Relaxed crystal structures

BaSr7Ti8O24 (Pm-3m), relaxed in r2SCANh:
{"group": "Pm-3m", "cell": {"a": 7.813}, "sites": [["Ba", "1a", 0, 0, 0], ["Sr", "1b", 0.5, 0.5, 0.5], ["Sr", "3c", 0, 0.5, 0.5], ["Sr", "3d", 0.5, 0, 0], ["Ti", "8g", 0.2513, 0.2513, 0.2513], ["O", "12i", 0, 0.2532, 0.2532], ["O", "12j", 0.5, 0.2512, 0.2512]]}

BaSrZr2S6 (Pmc21), relaxed in r2SCANh:
{"group": "Pmc2_1", "cell": {"a": 9.916, "b": 6.89, "c": 7.139}, "sites": [["Ba", "2a", 0, 0.733, 0.05], ["Sr", "2b", 0.5, 0.7677, 0.9187], ["Zr", "4c", 0.2536, 0.2499, -0.0059], ["S", "2a", 0, 0.8187, 0.4854], ["S", "2b", 0.5, 0.6581, 0.5097], ["S", "4c", 0.2155, 0.4525, 0.2865], ["S", "4c", 0.2988, 0.0513, 0.691]]}

SrZrSeS2 (Pnma), relaxed in r2SCANh:
{"group": "Pnma", "cell": {"a": 7.116, "b": 10.238, "c": 6.802}, "sites": [["Sr", "4c", 0.0726, 0.25, 0.9513], ["Zr", "4b", 0, 0, 0.5], ["Se", "4c", 0.4821, 0.25, 0.1061], ["S", "8d", 0.2997, 0.0505, 0.6972]]}

Sr2HfZrSe2S4 (P21/c), relaxed in r2SCANh:
{"group": "P2_1/n", "cell": {"a": 6.796, "b": 7.085, "c": 10.205, "beta": 89.87}, "sites": [["Sr", "4e", 0.9523, 0.0715, 0.2494], ["Zr", "2b", 0.5, 0, 0], ["Hf", "2c", 0.5, 0, 0.5], ["Se", "4e", 0.1046, 0.4834, 0.249], ["S", "4e", 0.6991, 0.3003, 0.0498], ["S", "4e", 0.6969, 0.298, 0.4506]]}

Sr2HfZrSe2S4 (P21/m), relaxed in r2SCANh:
{"group": "P2_1/m", "cell": {"a": 8.542, "b": 3.875, "c": 14.368, "beta": 89.8}, "sites": [["Sr", "2e", 0.4187, 0.25, 0.8208], ["Sr", "2e", 0.9207, 0.25, 0.6778], ["Zr", "2e", 0.1825, 0.25, 0.0585], ["Hf", "2e", 0.6812, 0.25, 0.4422], ["S", "2e", 0.3045, 0.25, 0.2116], ["S", "2e", 0.8038, 0.25, 0.2902], ["S", "2e", 0.163, 0.25, 0.4897], ["S", "2e", 0.6619, 0.25, 0.0128], ["Se", "2e", 0.023, 0.25, 0.8896], ["Se", "2e", 0.5222, 0.25, 0.609]]}

Sr2HfZrSe2S4 (P21/m), relaxed in r2SCANh:
{"group": "P2_1/m", "cell": {"a": 8.848, "b": 3.888, "c": 14.024, "beta": 89.87}, "sites": [["Sr", "2e", 0.4519, 0.25, 0.8151], ["Sr", "2e", 0.9531, 0.25, 0.6839], ["Zr", "2e", 0.1663, 0.25, 0.0591], ["Hf", "2e", 0.6654, 0.25, 0.4422], ["S", "2e", 0.2804, 0.25, 0.2177], ["S", "2e", 0.7792, 0.25, 0.2843], ["Se", "2e", 0.1624, 0.25, 0.4842], ["Se", "2e", 0.661, 0.25, 0.0172], ["S", "2e", 0.012, 0.25, 0.8963], ["S", "2e", 0.5109, 0.25, 0.6022]]}

SrNbO2N (Ima2), relaxed in r2SCANh:
{"group": "Ima2", "cell": {"a": 5.691, "b": 5.716, "c": 8.037}, "sites": [["Sr", "4b", 0.25, 0.7466, 0.25], ["Nb", "4b", 0.25, 0.2349, 0.0031], ["O", "4b", 0.25, 0.1961, 0.2674], ["N", "4a", 0, 0, 0.9927], ["O", "4a", 0, 0.5, 0.0494]]}

SrTaO2N (Cc), relaxed in r2SCANh:
{"group": "Ia", "cell": {"a": 5.738, "b": 5.752, "c": 7.934, "beta": 90.23}, "sites": [["Sr", "4a", 0.255, 0.7501, 0.25], ["Ta", "4a", 0.2579, 0.2334, 0.0016], ["O", "4a", 0.2309, 0.201, 0.2561], ["N", "4a", -0.0074, -0.0056, 0.9829], ["O", "4a", -0.0283, 0.4935, 0.0325]]}

BaSrZr2SeS5 (Pmc21), relaxed in r2SCANh:
{"group": "Pmc2_1", "cell": {"a": 10.156, "b": 6.898, "c": 7.115}, "sites": [["Ba", "2a", 0, 0.7161, 0.052], ["Sr", "2b", 0.5, 0.7688, 0.9277], ["Zr", "4c", 0.261, 0.2508, 0.9956], ["Se", "2a", 0, 0.8196, 0.5017], ["S", "2b", 0.5, 0.6563, 0.5196], ["S", "4c", 0.2219, 0.4518, 0.2953], ["S", "4c", 0.3031, 0.0507, 0.6988]]}

BaSrZr2SeS5 (Pmc21), relaxed in HSE06:
{"group": "Pmc2_1", "cell": {"a": 10.11, "b": 6.904, "c": 7.122}, "sites": [["Ba", "2a", 0, 0.7324, 0.052], ["Sr", "2b", 0.5, 0.7926, 0.9261], ["Zr", "4c", 0.246, 0.2498, 0.0052], ["S", "2a", 0, 0.8227, 0.4853], ["Se", "2b", 0.5, 0.652, 0.5059], ["S", "4c", 0.2089, 0.457, 0.2865], ["S", "4c", 0.2938, 0.0492, 0.6957]]}

BaSrZr2SeS5 (P21/m), relaxed in r2SCANh:
{"group": "P2_1/m", "cell": {"a": 8.806, "b": 3.895, "c": 14.279, "beta": 90.31}, "sites": [["Sr", "2e", 0.4452, 0.25, 0.8231], ["Ba", "2e", 0.9359, 0.25, 0.6831], ["Zr", "2e", 0.1752, 0.25, 0.0511], ["Zr", "2e", 0.656, 0.25, 0.4335], ["S", "2e", 0.2952, 0.25, 0.2064], ["S", "2e", 0.7708, 0.25, 0.2787], ["Se", "2e", 0.1661, 0.25, 0.4952], ["S", "2e", 0.6662, 0.25, 0.0174], ["S", "2e", 0.0058, 0.25, 0.8991], ["S", "2e", 0.5261, 0.25, 0.6047]]}
